Relaxed surfaces of V3Fe (Pm-3n)

Miller indices refer to the conventional cell with roughly a = 4.6 Å. A slab's termination, or an adsorbate's site, needn't be the most stable one. Unless it was free, the lattice is the bulk crystal's, which may come from another functional.

A (100) slab (6 Fe and 18 V atoms), relaxed in PBEsol with the first 8 atoms held:
24
Lattice="4.5892 0 0 0 4.5892 0 0 0 27.1804" pbc="T T F"
V 0 2.295 11.869
Fe 0 0 13.017
V 2.295 1.147 13.017
V 2.295 3.442 13.017
V 0 2.295 14.164
V 1.147 0 15.311
V 3.442 0 15.311
Fe 2.295 2.295 15.311
V 0 2.295 7.383
Fe 0 0 8.422
V 2.295 1.161 8.482
V 2.295 3.428 8.482
V 0 2.295 9.535
V 1.147 0 10.732
V 3.442 0 10.732
Fe 2.295 2.295 10.737
V 0 2.295 16.463
Fe 0 0 17.636
V 2.295 1.153 17.568
V 2.295 3.436 17.568
V 0 2.295 18.877
Fe 2.295 2.295 19.725
V 1.249 0 19.81
V 3.34 0 19.81

A (100) slab (12 Fe and 36 V atoms), relaxed in PBEsol with the first 18 atoms held:
48
Lattice="4.5892 0 0 0 9.1785 0 0 0 28.3277" pbc="T T F"
V 2.295 0 11.869
V 2.295 4.589 11.869
Fe 0 0 13.017
V 1.147 2.295 13.017
V 3.442 2.295 13.017
Fe 0 4.589 13.017
V 1.147 6.884 13.017
V 3.442 6.884 13.017
V 2.295 0 14.164
V 2.295 4.589 14.164
V 0 1.147 15.311
Fe 2.295 2.295 15.311
V 0 3.442 15.311
V 0 5.737 15.311
Fe 2.295 6.884 15.311
V 0 8.031 15.311
V 2.295 0 16.458
V 2.295 4.589 16.458
V 2.295 0 7.392
Fe 0 0 8.432
V 1.134 2.247 8.506
V 3.456 2.247 8.506
V 1.134 6.932 8.506
V 3.456 6.932 8.506
Fe 0 4.589 8.559
V 2.295 4.589 9.431
V 2.295 0 9.568
Fe 2.295 2.294 10.723
V 0 3.449 10.716
V 0 5.73 10.716
Fe 2.295 6.885 10.723
V 0 1.147 10.757
V 0 8.031 10.757
V 1.15 2.264 17.583
V 3.44 2.264 17.583
Fe 0 4.589 17.575
V 1.15 6.914 17.583
V 3.44 6.914 17.583
Fe 0 0 17.651
V 2.295 4.589 18.74
V 2.295 0 18.935
V 0 1.21 19.842
Fe 2.295 2.363 19.804
V 0 3.448 19.802
V 0 5.731 19.802
Fe 2.295 6.815 19.804
V 0 7.969 19.842
V 2.295 4.589 20.917

A (210) slab (20 Fe and 60 V atoms), relaxed in PBEsol:
80
Lattice="4.5892 0 0 0 20.5237 0 0 0 24.8219" pbc="T T F"
Fe 0 20.51 7.541
V 0 4.199 7.918
V 0 14.431 7.946
V 2.295 0.553 8.252
V 2.295 5.542 8.326
V 2.295 10.77 8.317
Fe 2.295 3.112 8.391
V 1.204 8.168 8.425
V 3.385 8.168 8.425
Fe 2.295 13.383 8.413
V 2.295 15.851 8.351
V 1.151 18.495 8.455
V 3.438 18.495 8.455
V 0 2.161 8.806
V 0 12.449 8.781
Fe 0 6.109 9.231
Fe 0 16.397 9.283
V 0 0.066 9.817
V 0 10.313 9.757
Fe 2.295 9.221 10.343
V 2.295 11.762 10.301
V 2.295 1.494 10.377
V 1.15 4.094 10.392
V 3.439 4.094 10.392
V 2.295 6.604 10.363
V 1.151 14.375 10.397
V 3.438 14.375 10.397
V 2.295 16.898 10.351
Fe 2.295 19.498 10.412
V 0 8.216 10.863
V 0 18.493 10.921
Fe 0 2.063 11.393
Fe 0 12.305 11.35
V 0 6.158 11.89
V 0 16.427 11.91
V 2.295 2.556 12.435
Fe 2.295 5.131 12.411
V 2.295 7.706 12.387
V 1.142 10.255 12.37
V 3.447 10.255 12.37
V 2.295 12.816 12.399
Fe 2.295 15.393 12.411
V 2.295 17.97 12.423
V 1.142 0.007 12.451
V 3.447 0.007 12.451
V 0 4.104 12.932
V 0 14.359 12.912
Fe 0 8.199 13.429
Fe 0 18.481 13.472
V 0 12.293 13.901
V 0 2.045 13.959
V 1.15 6.168 14.43
V 3.439 6.168 14.43
V 2.295 8.768 14.445
Fe 2.295 11.287 14.41
V 1.151 16.41 14.425
V 3.438 16.41 14.425
Fe 2.295 1.041 14.479
V 2.295 3.658 14.458
V 2.295 13.887 14.471
V 2.295 19.024 14.521
V 0 10.196 15.005
V 0 20.473 15.065
Fe 0 14.389 15.539
Fe 0 4.153 15.591
V 0 8.1 16.016
V 0 18.336 16.041
V 1.204 2.094 16.397
V 3.385 2.094 16.397
Fe 2.295 7.15 16.431
V 1.151 12.29 16.367
V 3.438 12.29 16.367
Fe 2.295 17.402 16.408
V 2.295 4.72 16.496
V 2.295 14.934 16.471
V 2.295 20.015 16.505
V 2.295 9.709 16.57
V 0 6.063 16.904
V 0 16.354 16.876
Fe 0 10.275 17.281

A (111) slab (16 Fe and 48 V atoms), relaxed in PBEsol:
64
Lattice="6.4902 0 0 0 11.2413 0 0 0 25.1584" pbc="T T F"
Fe 0.01 0.009 7.639
V 3.866 0.142 7.982
V 1.379 2.193 8.002
V 0.717 5.892 8.026
V 1.21 8.951 7.987
V 4.234 3.044 8.071
V 5.063 7.756 8.106
Fe 6.439 3.798 8.701
Fe 3.284 9.36 8.731
V 2.465 4.184 9.243
V 2.352 6.977 9.247
V 1.628 0.114 9.264
V 5.625 1.334 9.274
V 4.836 5.639 9.259
V 5.796 9.845 9.276
Fe 3.241 1.877 9.894
Fe 0.011 7.497 9.892
V 0.8 2.352 10.625
V 4.847 3.756 10.61
V 0.811 5.144 10.61
V 4.038 7.938 10.571
V 1.63 9.378 10.61
V 4.066 10.776 10.618
Fe 3.24 5.617 11.23
Fe 0.005 0.004 11.28
V 2.429 0.483 11.909
V 4.857 1.866 11.916
V 2.436 3.28 11.911
V 5.675 6.097 11.913
V 1.613 7.482 11.912
V 5.697 8.891 11.91
Fe 6.481 3.752 12.591
Fe 3.255 9.362 12.568
V 4.878 0.007 13.242
V 0.816 1.39 13.249
V 4.038 4.224 13.248
V 1.632 5.633 13.246
V 4.06 7.018 13.245
V 0.809 9.835 13.247
Fe 3.24 1.87 13.879
Fe 0.005 7.498 13.928
V 5.67 2.339 14.54
V 1.615 3.737 14.549
V 2.434 7.971 14.549
V 4.888 9.359 14.549
V 2.445 10.763 14.534
V 5.697 5.177 14.587
Fe 3.234 5.618 15.266
Fe 0.004 11.238 15.265
V 4.11 0.539 15.884
V 1.617 1.76 15.895
V 3.939 3.27 15.882
V 0.893 6.138 15.911
V 4.899 7.476 15.899
V 0.78 8.931 15.915
Fe 6.451 3.755 16.428
Fe 3.297 9.317 16.458
V 4.672 5.359 17.052
V 2.528 7.223 17.132
V 5.501 10.07 17.088
V 5.869 1.732 17.176
V 2.036 4.164 17.172
V 1.866 10.922 17.157
Fe 3.235 1.864 17.519

A (110) slab (16 Fe and 48 V atoms), relaxed in PBEsol:
64
Lattice="4.5892 0 0 0 12.9804 0 0 0 27.5404" pbc="T T F"
V 1.147 11.358 7.527
V 3.442 11.358 7.527
V 0 0.886 8.174
V 2.295 2.277 8.169
V 0 7.459 8.169
V 2.295 8.849 8.174
Fe 2.295 0.06 8.895
Fe 0 9.675 8.895
Fe 0 3.071 8.969
Fe 2.295 6.665 8.969
V 2.295 3.968 9.607
V 0 5.768 9.607
V 2.295 10.51 9.762
V 0 12.205 9.762
V 1.146 1.61 10.581
V 3.444 1.61 10.581
V 1.149 8.126 10.581
V 3.44 8.126 10.581
V 0 4.096 11.248
V 2.295 5.639 11.248
V 0 10.56 11.378
V 2.295 12.156 11.378
Fe 2.295 3.257 12.113
Fe 0 6.478 12.113
Fe 2.295 9.747 12.189
Fe 0 12.969 12.189
V 0 2.44 12.949
V 2.295 7.295 12.949
V 2.295 0.805 12.985
V 0 8.93 12.985
V 1.147 4.868 13.712
V 3.442 4.868 13.712
V 1.147 11.358 13.829
V 3.442 11.358 13.829
V 0 0.805 14.591
V 2.295 2.44 14.555
V 0 7.295 14.555
V 2.295 8.931 14.591
Fe 0 3.257 15.352
Fe 2.295 6.479 15.352
Fe 0 9.747 15.427
Fe 2.295 12.968 15.427
V 2.295 4.07 16.163
V 0 5.665 16.163
V 2.295 10.587 16.292
V 0 12.129 16.292
V 1.146 1.635 16.959
V 3.444 1.635 16.959
V 1.149 8.1 16.959
V 3.44 8.1 16.959
V 0 4.02 17.778
V 2.295 5.715 17.778
V 0 10.458 17.933
V 2.295 12.258 17.933
Fe 0 0.174 18.571
Fe 2.295 3.185 18.645
Fe 0 6.55 18.645
Fe 2.295 9.561 18.571
V 2.295 0.969 19.371
V 0 2.359 19.366
V 2.295 7.376 19.366
V 0 8.767 19.371
V 1.147 4.868 20.014
V 3.442 4.868 20.014

A (211) slab (12 Fe and 36 V atoms), relaxed in PBEsol:
48
Lattice="6.4902 0 0 0 7.9488 0 0 0 24.8645" pbc="T T F"
V 1.949 3.426 7.391
V 4.542 7.4 7.391
V 1.425 0.532 7.715
V 5.065 4.506 7.715
Fe 6.456 2.547 7.895
Fe 0.034 6.521 7.895
V 3.857 2.155 8.256
V 2.633 6.129 8.256
V 5.596 0.71 9.177
V 0.894 4.685 9.177
V 1.617 1.911 9.622
Fe 3.25 3.963 9.587
V 4.873 5.885 9.622
Fe 3.241 7.938 9.587
V 5.697 3.321 10.108
V 0.794 7.296 10.108
V 4.047 1.995 11.041
V 2.443 5.969 11.041
Fe 6.478 1.321 11.507
V 1.631 3.307 11.483
Fe 0.012 5.296 11.507
V 4.859 7.281 11.483
V 2.434 0.662 11.964
V 4.056 4.636 11.964
V 5.679 3.313 12.901
V 0.811 7.287 12.901
V 4.876 0.668 13.381
Fe 3.233 2.653 13.358
V 1.614 4.642 13.381
Fe 3.257 6.627 13.358
V 0.802 1.979 13.823
V 5.688 5.954 13.823
V 2.452 0.653 14.756
V 4.039 4.628 14.756
V 4.862 2.064 15.243
V 1.628 6.038 15.243
Fe 0.004 0.011 15.277
Fe 6.486 3.986 15.277
V 2.351 3.264 15.688
V 4.139 7.238 15.688
V 0.612 1.819 16.608
V 5.878 5.794 16.608
Fe 3.211 1.427 16.97
Fe 3.279 5.402 16.97
V 4.67 3.443 17.15
V 1.82 7.417 17.15
V 5.194 0.549 17.474
V 1.297 4.523 17.474

A (321) slab (18 Fe and 54 V atoms), relaxed in PBEsol:
72
Lattice="7.9488 0 0 2.6496 9.9139 0 0 0 24.9855" pbc="T T F"
V 3.014 1.619 7.376
V 7.655 8.875 7.573
V 0.911 0.156 7.708
V 2.069 4.974 7.662
Fe 1.217 2.831 7.773
Fe 5.263 2.877 7.843
V 7.194 4.36 7.826
V 5.989 7.003 7.959
V 3.143 7.519 8.488
V 4.717 5.239 8.582
V 7.319 1.686 8.773
V 8.574 6.6 8.754
Fe 5.301 9.207 8.75
Fe 9.324 9.161 8.843
V 4.564 0.902 9.091
V 3.35 3.415 9.208
V 1.967 1.602 9.805
V 8.533 4.085 9.76
V 5.985 3.154 10.017
Fe 2.629 5.678 10.007
Fe 6.614 5.678 10.037
V 7.299 8.105 10.056
V 4.621 7.288 10.33
V 3.329 9.718 10.351
V 5.971 0.521 10.95
V 9.928 7.95 10.954
Fe 3.983 2.124 11.283
Fe 7.95 2.106 11.273
V 4.647 4.62 11.28
V 5.964 9.572 11.271
V 1.975 3.732 11.585
V 8.6 6.198 11.575
V 7.272 4.433 12.191
V 5.949 6.916 12.182
V 1.993 1.057 12.516
V 3.306 6.025 12.47
Fe 3.974 8.498 12.493
Fe 7.949 8.498 12.493
V 7.299 0.166 12.803
V 5.976 2.648 12.795
V 4.648 0.884 13.411
V 3.325 3.349 13.401
V 8.601 2.461 13.705
Fe 5.298 4.975 13.713
Fe 9.265 4.957 13.702
V 1.985 7.423 13.714
V 7.277 6.561 14.036
V 5.97 9.045 14.031
V 4.62 7.277 14.634
V 3.328 9.707 14.655
Fe 6.634 1.403 14.949
V 8.599 8.89 14.93
Fe 2.671 1.404 14.978
V 7.263 3.928 14.968
V 4.715 2.996 15.225
V 3.332 5.479 15.18
V 1.949 3.666 15.778
V 8.684 6.179 15.895
Fe 6.574 7.834 16.142
V 4.674 0.481 16.232
V 5.929 5.396 16.212
Fe 2.647 7.788 16.235
V 0.582 1.842 16.403
V 4.806 9.477 16.497
V 7.259 0.079 17.026
Fe 7.985 4.204 17.143
V 6.054 2.721 17.159
Fe 4.082 4.25 17.212
V 3.23 2.107 17.324
V 4.388 6.925 17.278
V 8.243 8.12 17.413
V 2.285 5.463 17.61

A (221) slab (28 Fe and 84 V atoms), relaxed in PBEsol:
112
Lattice="10.2619 0 0 -4.1047 12.3142 0 0 0 25.2682" pbc="T T F"
V -1.554 11.802 7.441
V 3.811 12.138 7.399
Fe 10.183 0.097 7.58
V 4.791 3.04 7.884
V 2.829 9.436 7.86
V 9.311 2.316 8.033
V 2.83 5.616 8.125
V 7.308 8.646 8.109
V 1.055 11.707 8.092
Fe -0.912 9.911 8.229
Fe 1.006 3.777 8.296
V 7.006 4.127 8.455
V 5.013 10.179 8.521
V -0.249 7.47 8.691
V 1.629 1.294 8.767
V 6.792 1.351 8.793
V 4.753 7.334 8.787
Fe 4.109 1.282 8.865
Fe 2.1 7.548 8.944
V -1.166 4.742 9.198
V -3.152 10.931 9.256
Fe 5.125 5.139 9.493
V 7.255 6.768 9.529
V 9.258 0.578 9.619
V 3.066 3.67 9.552
V 1.048 9.835 9.606
Fe 3.105 11.285 9.593
V 0.924 5.47 9.959
V -1.038 11.609 10.037
V 0.535 2.732 10.304
V 5.669 2.728 10.342
Fe 8.196 2.763 10.321
V -1.486 8.85 10.349
Fe 6.165 8.864 10.322
V 3.635 8.862 10.372
V 3.068 6.156 10.74
V 5.156 0.022 10.755
Fe 1.038 0.333 11.128
V 3.072 1.874 11.102
V 7.159 4.991 11.05
Fe -1.042 6.521 11.071
V 1.017 8.061 11.125
V 5.137 11.115 11.136
V 7.196 0.688 11.495
V 5.141 6.833 11.457
V -0.542 4.108 11.858
Fe 2.044 4.106 11.86
V 4.603 4.115 11.859
V -2.557 10.244 11.894
Fe 0.006 10.265 11.904
V 2.578 10.268 11.872
V 7.179 7.527 12.239
V 9.236 1.375 12.26
Fe 5.131 1.71 12.634
V 7.179 3.255 12.613
V 1.01 6.338 12.628
Fe 3.079 7.867 12.634
V 5.147 9.396 12.641
V 3.083 0.166 12.655
V 1.026 2.046 13.008
V -1.022 8.208 13.03
V -1.548 5.491 13.375
V 3.58 5.467 13.396
Fe 6.151 5.47 13.364
V -3.563 11.627 13.41
V 1.554 11.62 13.409
Fe 4.113 11.629 13.409
V 3.066 2.733 13.773
V 1.016 8.902 13.811
Fe 9.224 3.087 14.14
V 1.02 4.619 14.132
V 5.14 7.674 14.143
V 7.19 1.547 14.166
Fe -3.063 9.214 14.197
V -1.002 10.744 14.218
V 5.106 3.399 14.514
V 3.089 9.579 14.529
Fe 2.066 0.658 14.947
V 4.593 0.693 14.926
Fe -0.008 6.871 14.946
V 2.522 6.872 14.896
V 7.643 6.884 14.919
V 9.727 0.689 14.964
V 7.195 4.126 15.231
V 5.234 10.264 15.309
V 1.003 2.843 15.649
Fe 3.053 4.45 15.675
V 5.109 5.9 15.662
V -1.098 8.967 15.74
V 3.091 12.065 15.716
Fe 1.032 10.596 15.776
V -0.953 4.804 16.012
V -2.938 10.993 16.07
Fe 4.057 8.187 16.324
Fe 6.153 2.139 16.404
V 3.47 2.069 16.475
V 8.633 2.127 16.501
V 1.404 8.401 16.482
V 6.406 8.265 16.577
V 1.144 5.555 16.747
V -0.849 11.608 16.814
Fe 7.069 5.824 17.039
Fe 5.151 11.958 16.973
V 3.327 10.119 17.143
V 0.95 1.105 17.235
V 5.103 4.027 17.177
V -1.151 7.089 17.16
V 5.471 0.381 17.384
V 3.328 6.299 17.408
Fe 0.079 3.323 17.688
V 7.711 3.933 17.828
V 2.346 3.596 17.869

A (310) slab (16 Fe and 48 V atoms), relaxed in PBEsol with the first 24 atoms held:
64
Lattice="4.5892 0 0 0 14.5125 0 0 0 25.8072" pbc="T T F"
V 0 3.265 10.908
V 2.295 6.893 10.908
V 1.147 9.433 11.271
V 3.442 9.433 11.271
V 0 1.088 11.634
V 2.295 11.973 11.634
Fe 2.295 0 11.997
Fe 0 7.256 11.997
V 2.295 2.54 12.359
V 0 13.424 12.359
V 1.147 5.079 12.722
V 3.442 5.079 12.722
V 2.295 7.619 13.085
V 0 11.247 13.085
Fe 0 2.902 13.448
Fe 2.295 10.159 13.448
V 0 9.07 13.811
V 2.295 12.698 13.811
V 1.147 0.726 14.173
V 3.442 0.726 14.173
V 2.295 3.265 14.536
V 0 6.893 14.536
Fe 2.295 5.805 14.899
Fe 0 13.061 14.899
V 2.295 10.528 7.411
V 0 14.212 7.438
Fe 2.295 13.085 7.774
Fe 0 5.771 7.874
V 2.295 1.018 8.006
V 0 12.064 8.074
V 1.152 3.629 8.484
V 3.437 3.629 8.484
V 2.295 6.225 8.673
V 0 9.898 8.765
Fe 0 1.427 9.01
Fe 2.295 8.724 9.058
V 0 7.687 9.426
V 2.295 11.251 9.45
V 1.152 13.803 9.862
V 3.437 13.803 9.862
V 2.295 1.794 10.169
V 0 5.49 10.16
Fe 2.295 4.347 10.563
Fe 0 11.625 10.558
V 0 4.718 15.264
V 2.295 8.367 15.28
V 1.15 10.881 15.578
V 3.439 10.881 15.578
V 0 2.533 15.934
V 2.295 13.448 16.004
Fe 2.295 1.449 16.318
Fe 0 8.742 16.433
V 0 0.266 16.74
V 2.295 4.054 16.845
V 1.145 6.555 17.007
V 3.444 6.555 17.007
V 2.295 9.175 17.428
V 0 12.555 17.432
Fe 0 4.282 17.653
Fe 2.295 11.579 17.682
V 0 10.489 18.02
V 2.295 14.151 18.141
V 1.139 2.107 18.324
V 3.45 2.107 18.324
